Relaxed structures: P63/mmc MoS2(0001) on Fddd RuGa2(001)

7 cells of MoS2(0001) on 3 of RuGa2(001), with [5-4-10] along [010]; the film is strained by −2.8% and −2.9% in the plane and +1.9% along its normal. The learned potential PET-MAD placed the film on the substrate, for up to three pairs of terminations. DFT then relaxed up to 6 Å on each side of the interface, with the rest of the substrate held and the rest of the film rigid, and the same atoms of each slab alone.

The interface (66 Ga, 28 Mo, 33 Ru and 56 S atoms), relaxed in r2SCAN+rVV10:
183
Lattice="7.0631 4.0816 0 -7.0696 4.0816 0 0 0 60.48" pbc="T T F"
Ga -1.219 3.422 7.124
Ga 3.492 3.422 7.124
Ga -3.503 4.741 7.126
Ga 1.208 4.741 7.126
Ga 5.919 4.741 7.126
Ga 1.133 7.504 7.124
Ru 1.173 2.041 7.348
Ru -1.186 6.122 7.348
Ru 3.525 6.122 7.348
Ga -4.717 2.746 9.398
Ga -0.007 2.746 9.398
Ga 4.704 2.746 9.398
Ga -4.723 5.417 9.397
Ga -0.012 5.417 9.397
Ga 4.699 5.417 9.397
Ru -2.362 4.079 9.48
Ru 2.349 4.079 9.48
Ru 7.06 4.079 9.48
Ga -0.023 1.357 11.586
Ga -2.335 2.723 11.585
Ga 2.375 2.723 11.585
Ru -4.715 4.082 11.621
Ru -0.004 4.082 11.621
Ru 4.707 4.082 11.621
Ga -2.381 5.439 11.586
Ga 2.329 5.439 11.586
Ga 0.017 6.804 11.585
Ga 1.195 0.69 13.754
Ru -1.179 2.041 13.754
Ru 3.532 2.041 13.754
Ga -3.553 3.391 13.754
Ga 1.157 3.391 13.754
Ga 5.868 3.391 13.754
Ga -1.164 4.772 13.754
Ga 3.547 4.772 13.754
Ru 1.173 6.122 13.754
Ga -1.161 0.691 15.922
Ru -3.535 2.041 15.922
Ru 1.176 2.041 15.922
Ga -1.198 3.391 15.922
Ga 3.513 3.391 15.922
Ga -3.519 4.772 15.922
Ga 1.192 4.772 15.922
Ru -1.183 6.122 15.922
Ga 1.154 7.473 15.922
Ru 0 0 18.089
Ga 2.337 1.35 18.089
Ga -4.695 2.731 18.089
Ga 0.016 2.731 18.089
Ga 4.726 2.731 18.089
Ru -2.359 4.082 18.089
Ru 2.352 4.082 18.089
Ga -0.022 5.432 18.089
Ga 4.689 5.432 18.089
Ga -0.019 1.35 20.256
Ga -2.34 2.731 20.256
Ga 2.371 2.731 20.256
Ru -4.714 4.082 20.256
Ru -0.003 4.082 20.256
Ru 4.708 4.082 20.256
Ga -2.377 5.432 20.256
Ga 2.334 5.432 20.256
Ga 0.012 6.813 20.256
Ga 1.195 0.69 22.423
Ru -1.179 2.041 22.423
Ru 3.532 2.041 22.423
Ga -3.553 3.391 22.423
Ga 1.157 3.391 22.423
Ga 5.868 3.391 22.423
Ga -1.164 4.772 22.423
Ga 3.547 4.772 22.423
Ru 1.173 6.122 22.423
Ga -1.165 0.698 24.58
Ru -3.53 2.039 24.597
Ru 1.184 2.048 24.594
Ga -1.197 3.392 24.59
Ga 3.521 3.389 24.593
Ga -3.528 4.77 24.591
Ga 1.218 4.761 24.578
Ru -1.188 6.119 24.579
Ga 1.161 7.47 24.583
Ru 0.001 0.022 26.713
Ga -0.01 5.416 26.702
Ga 2.323 1.357 26.785
Ga -4.699 2.733 26.766
Ga 0.02 2.756 26.777
Ru -2.367 4.079 26.753
Ru 2.374 4.075 26.775
Ga 4.702 5.4 26.78
Ga -2.328 6.791 26.758
Ga 0.027 6.795 28.829
Ga -0.03 1.377 28.948
Ru -4.859 4.071 28.947
Ru 0.05 4.218 28.935
Ga 2.332 2.748 29.033
Ga -2.297 2.768 28.95
Ru 4.835 3.943 28.963
Ga -2.439 5.374 28.977
Ga 2.508 5.422 28.974
S 5.294 3.415 31.302
S -5.571 3.926 31.315
S 0.303 4.919 31.299
S -0.676 2.127 31.531
S 2.363 2.734 31.516
S -2.653 4.459 31.516
S 3.352 5.659 31.534
Mo 0.004 6.801 32.877
Mo 1.028 1.541 33.042
Mo -3.006 6.238 33.038
Mo -4.018 3.315 33.081
Mo -0.99 3.886 33.078
Mo 1.999 4.478 33.051
Mo 5.038 5.059 33.074
S 2.369 2.722 34.63
S 5.453 3.293 34.568
S -5.757 3.849 34.571
S 0.328 5.12 34.586
S -0.647 2.13 34.666
S -2.676 4.494 34.664
S 3.356 5.633 34.669
S 1.031 1.567 37.748
S -4.018 3.316 37.748
S -0.99 3.899 37.748
S 2.038 4.482 37.748
S 5.066 5.065 37.748
S -3.011 6.231 37.748
S 0.017 6.814 37.748
Mo -0.652 2.148 39.333
Mo 2.376 2.731 39.333
Mo 5.404 3.314 39.333
Mo -5.701 3.897 39.333
Mo -2.673 4.48 39.333
Mo 0.355 5.063 39.333
Mo 3.383 5.646 39.333
S 1.032 1.566 40.917
S -4.017 3.315 40.917
S -0.989 3.898 40.917
S 2.039 4.481 40.917
S 5.067 5.065 40.917
S -3.01 6.231 40.917
S 0.018 6.814 40.917
S -0.657 2.149 44.073
S 2.371 2.732 44.073
S 5.399 3.315 44.073
S -5.706 3.898 44.073
S -2.678 4.481 44.073
S 0.35 5.064 44.073
S 3.378 5.648 44.073
Mo 1.025 1.567 45.657
Mo -4.024 3.316 45.657
Mo -0.996 3.899 45.657
Mo 2.032 4.482 45.657
Mo 5.06 5.066 45.657
Mo -3.017 6.232 45.657
Mo 0.011 6.815 45.657
S -0.658 2.151 47.241
S 2.37 2.733 47.241
S 5.398 3.317 47.241
S -5.706 3.9 47.241
S -2.678 4.483 47.241
S 0.35 5.066 47.241
S 3.377 5.649 47.241
S 1.025 1.576 50.282
S -4.024 3.325 50.282
S -0.996 3.908 50.282
S 2.032 4.491 50.282
S 5.06 5.074 50.282
S -3.017 6.241 50.282
S 0.011 6.824 50.282
Mo -0.659 2.156 51.866
Mo 2.369 2.739 51.866
Mo 5.397 3.322 51.866
Mo -5.708 3.906 51.866
Mo -2.68 4.489 51.866
Mo 0.348 5.072 51.866
Mo 3.376 5.655 51.866
S 1.025 1.575 53.45
S -4.024 3.325 53.45
S -0.996 3.908 53.45
S 2.032 4.491 53.45
S 5.06 5.074 53.45
S -3.017 6.24 53.45
S 0.011 6.823 53.45

The strained slab of P63/mmc MoS2(0001) alone (28 Mo and 56 S atoms), relaxed in r2SCAN+rVV10:
84
Lattice="7.0631 4.0816 0 -7.0696 4.0816 0 0 0 35.84" pbc="T T F"
S -0.521 2.539 6.967
S 2.507 3.122 6.967
S 5.534 3.704 6.967
S -5.57 4.288 6.967
S -2.542 4.872 6.967
S 0.485 5.454 6.967
S 3.513 6.037 6.967
Mo -1.867 1.371 8.55
Mo 1.16 1.954 8.551
Mo 4.189 2.537 8.551
Mo -3.888 3.704 8.55
Mo -0.86 4.287 8.55
Mo 2.168 4.87 8.551
Mo 0.147 7.202 8.552
S -0.523 2.54 10.133
S 2.506 3.123 10.133
S 5.534 3.706 10.134
S -5.571 4.289 10.134
S -2.543 4.871 10.133
S 0.485 5.455 10.133
S 3.513 6.038 10.133
S -1.871 1.367 13.171
S 1.157 1.95 13.171
S 4.185 2.533 13.171
S -3.892 3.699 13.171
S -0.864 4.282 13.171
S 2.164 4.865 13.171
S 0.143 7.197 13.171
Mo -0.526 2.531 14.756
Mo 2.502 3.114 14.756
Mo 5.53 3.697 14.756
Mo -5.575 4.28 14.756
Mo -2.547 4.863 14.756
Mo 0.481 5.446 14.756
Mo 3.509 6.029 14.756
S -1.87 1.366 16.34
S 1.158 1.949 16.34
S 4.186 2.532 16.34
S -3.891 3.698 16.34
S -0.863 4.281 16.34
S 2.165 4.864 16.34
S 0.145 7.197 16.34
S -0.531 2.532 19.496
S 2.497 3.115 19.496
S 5.525 3.698 19.496
S -5.579 4.281 19.496
S -2.552 4.864 19.496
S 0.476 5.447 19.496
S 3.504 6.03 19.496
Mo -1.877 1.367 21.08
Mo 1.151 1.95 21.08
Mo 4.179 2.533 21.08
Mo -3.898 3.699 21.08
Mo -0.87 4.282 21.08
Mo 2.158 4.865 21.08
Mo 0.137 7.198 21.08
S -0.531 2.533 22.664
S 2.497 3.116 22.664
S 5.524 3.699 22.664
S -5.58 4.283 22.664
S -2.552 4.866 22.664
S 0.476 5.449 22.664
S 3.504 6.032 22.664
S -1.877 1.376 25.705
S 1.151 1.959 25.705
S 4.179 2.542 25.705
S -3.898 3.708 25.705
S -0.87 4.291 25.705
S 2.158 4.874 25.705
S 0.137 7.207 25.705
Mo -0.533 2.539 27.289
Mo 2.495 3.122 27.289
Mo 5.523 3.705 27.289
Mo -5.582 4.288 27.289
Mo -2.554 4.871 27.289
Mo 0.474 5.455 27.289
Mo 3.502 6.038 27.289
S -1.877 1.375 28.873
S 1.151 1.958 28.873
S 4.179 2.541 28.873
S -3.898 3.708 28.873
S -0.87 4.291 28.873
S 2.158 4.874 28.873
S 0.137 7.206 28.873
